Relaxed crystal structures

SrLa2CuO5 (P4/mmm), relaxed in r2SCAN:
{"group": "P4/mmm", "cell": {"a": 3.726, "c": 19.281}, "sites": [["Sr", "2g", 0, 0, 0.1492], ["La", "1c", 0.5, 0.5, 0], ["La", "1d", 0.5, 0.5, 0.5], ["La", "2g", 0, 0, 0.3377], ["Cu", "2h", 0.5, 0.5, 0.2411], ["O", "1a", 0, 0, 0], ["O", "1b", 0, 0, 0.5], ["O", "2h", 0.5, 0.5, 0.1185], ["O", "2h", 0.5, 0.5, 0.3813], ["O", "4i", 0, 0.5, 0.2543]]}

SrLa2CuO5 (C2/m), relaxed in r2SCAN:
{"group": "C2/m", "cell": {"a": 13.247, "b": 4.026, "c": 11.373, "beta": 117.08}, "sites": [["Sr", "4i", 0.109, 0.5, 0.9407], ["La", "4i", 0.3223, 0.5, 0.2738], ["La", "4i", 0.1054, 0.5, 0.4155], ["Cu", "4i", 0.1031, 0, 0.1638], ["O", "4i", 0.107, 0.5, 0.1686], ["O", "4i", 0.2143, 0, 0.0976], ["O", "4i", -0.0116, 0, 0.2219], ["O", "4i", 0.3122, 0.5, 0.4711], ["O", "4i", 0.4102, 0, 0.3711]]}

SrLa2CuO5 (P4/mbm), relaxed in r2SCAN:
{"group": "P4/mbm", "cell": {"a": 6.774, "c": 5.805}, "sites": [["Sr", "2a", 0, 0, 0], ["La", "4h", 0.1732, 0.6732, 0.5], ["Cu", "2d", 0, 0.5, 0], ["O", "2b", 0, 0, 0.5], ["O", "8k", 0.3577, 0.8577, 0.2334]]}

SrLa2CuO5 (Pnma), relaxed in r2SCAN:
{"group": "Pnma", "cell": {"a": 12.37, "b": 5.913, "c": 7.729}, "sites": [["Sr", "4c", 0.9378, 0.25, 0.8743], ["La", "4c", 0.2787, 0.25, 0.0977], ["La", "4c", 0.0692, 0.25, 0.384], ["Cu", "4c", 0.6765, 0.25, 0.749], ["O", "8d", 0.4265, -0.0231, 0.1618], ["O", "8d", 0.2144, 0.5236, 0.3196], ["O", "4c", 0.087, 0.25, 0.0698]]}

SrLa2CuO5 (Pnnm), relaxed in r2SCAN:
{"group": "Pnnm", "cell": {"a": 11.881, "b": 12.639, "c": 3.802}, "sites": [["Sr", "4g", 0.1094, 0.8714, 0.5], ["La", "4g", 0.1185, 0.2868, 0.5], ["La", "4g", 0.3502, 0.0629, 0.5], ["Cu", "4g", 0.1345, 0.0735, 0], ["O", "4g", 0.1292, 0.0695, 0.5], ["O", "4g", 0.2679, 0.9797, 0], ["O", "4g", 1.0274, 0.1812, 0], ["O", "4g", 0.3011, 0.2486, 0.5], ["O", "4g", 0.5528, 0.1037, 0.5]]}

SrLa2CuO5 (C2/m), relaxed in r2SCAN:
{"group": "C2/m", "cell": {"a": 13.471, "b": 4.001, "c": 5.71, "beta": 117.93}, "sites": [["Sr", "2d", 0, 0.5, 0.5], ["La", "4i", 0.2085, 0.5, 0.1965], ["Cu", "2a", 0, 0, 0], ["O", "2b", 0, 0.5, 0], ["O", "4i", 0.1067, 0, 0.8645], ["O", "4i", 0.1965, 0.5, 0.5889]]}

SrLa2CuO5 (C2/m), relaxed in r2SCAN:
{"group": "C2/m", "cell": {"a": 13.912, "b": 3.977, "c": 11.93, "beta": 120.51}, "sites": [["La", "4i", 0.1012, 0.5, 0.9212], ["La", "4i", 0.3266, 0.5, 0.2795], ["Sr", "4i", 0.1196, 0.5, 0.4013], ["Cu", "4i", 0.1069, 0, 0.1379], ["O", "4i", 0.109, 0.5, 0.1414], ["O", "4i", 0.2089, 0, 0.0718], ["O", "4i", 1.0039, 0, 0.1965], ["O", "4i", 0.3181, 0.5, 0.4569], ["O", "4i", 0.4186, 0, 0.3083]]}

SrLa2CuO5 (C2/m), relaxed in r2SCAN:
{"group": "I2/m", "cell": {"a": 6.114, "b": 3.765, "c": 12.126, "beta": 98.99}, "sites": [["Sr", "2c", 0.5, 0.5, 0], ["La", "4i", -0.011, 0.5, 0.2022], ["Cu", "2a", 0, 0, 0], ["O", "2b", 0, 0.5, 0], ["O", "4i", 0.207, 0, 0.1481], ["O", "4i", 0.7054, 0, 0.138]]}

SrLa2CuO5 (C2/m), relaxed in r2SCAN:
{"group": "C2/m", "cell": {"a": 13.284, "b": 4.012, "c": 41.269, "beta": 100.88}, "sites": [["Sr", "4i", 0.1895, 0.5, 0.0284], ["Sr", "4i", 0.9341, 0.5, 0.0539], ["Sr", "4i", 0.3127, 0.5, 0.11], ["Sr", "4i", 0.0611, 0.5, 0.1372], ["La", "4i", 0.4408, 0.5, 0.1923], ["La", "4i", 0.1887, 0.5, 0.228], ["La", "4i", 0.0641, 0.5, 0.3582], ["La", "4i", 0.8144, 0.5, 0.3965], ["La", "4i", 0.6873, 0.5, 0.3065], ["La", "4i", 0.9361, 0.5, 0.2695], ["La", "4i", 0.3122, 0.5, 0.4745], ["La", "4i", 0.5611, 0.5, 0.4361], ["Cu", "2a", 0, 0, 0], ["Cu", "4i", 0.1234, 0, 0.0824], ["Cu", "4i", 0.2477, 0, 0.1648], ["Cu", "4i", 0.8755, 0, 0.3327], ["Cu", "2d", 0, 0.5, 0.5], ["O", "2b", 0, 0.5, 0], ["O", "4i", 0.1237, 0.5, 0.0826], ["O", "4i", 0.2506, 0.5, 0.166], ["O", "4i", 0.8751, 0.5, 0.332], ["O", "2c", 0, 0, 0.5], ["O", "4i", 0.1332, 0, 0.9867], ["O", "4i", 0.2561, 0, 0.0687], ["O", "4i", 0.9908, 0, 0.0959], ["O", "4i", 0.3773, 0, 0.1491], ["O", "4i", 0.1171, 0, 0.1781], ["O", "4i", 0.9988, 0, 0.3152], ["O", "4i", 0.7532, 0, 0.3505], ["O", "4i", 0.3774, 0, 0.5178], ["O", "4i", 0.3789, 0.5, 0.2405], ["O", "4i", 0.5057, 0, 0.2175], ["O", "4i", 0.004, 0.5, 0.4067], ["O", "4i", 0.1301, 0, 0.3831], ["O", "4i", 0.7424, 0.5, 0.2566], ["O", "4i", 0.6211, 0, 0.2828], ["O", "4i", 0.3715, 0.5, 0.4258], ["O", "4i", 0.2457, 0, 0.4497]]}

La3CuO4N (C2/m), relaxed in r2SCAN:
{"group": "C2/m", "cell": {"a": 13.319, "b": 4.043, "c": 11.448, "beta": 117.45}, "sites": [["La", "4i", 0.1077, 0.5, 0.942], ["La", "4i", 0.3188, 0.5, 0.2783], ["La", "4i", 0.104, 0.5, 0.4126], ["Cu", "4i", 0.0991, 0, 0.1575], ["N", "4i", 0.1031, 0.5, 0.1615], ["O", "4i", 0.217, 0, 0.0906], ["O", "4i", -0.0271, 0, 0.2061], ["O", "4i", 0.3169, 0.5, 0.4808], ["O", "4i", 0.4091, 0, 0.3704]]}

La3CuO4N (C2/m), relaxed in r2SCAN:
{"group": "C2/m", "cell": {"a": 13.478, "b": 4.045, "c": 5.569, "beta": 117.71}, "sites": [["La", "2d", 0, 0.5, 0.5], ["La", "4i", 0.204, 0.5, 0.1884], ["Cu", "2a", 0, 0, 0], ["N", "2b", 0, 0.5, 0], ["O", "4i", 0.1004, 0, 0.8291], ["O", "4i", 0.1977, 0.5, 0.604]]}
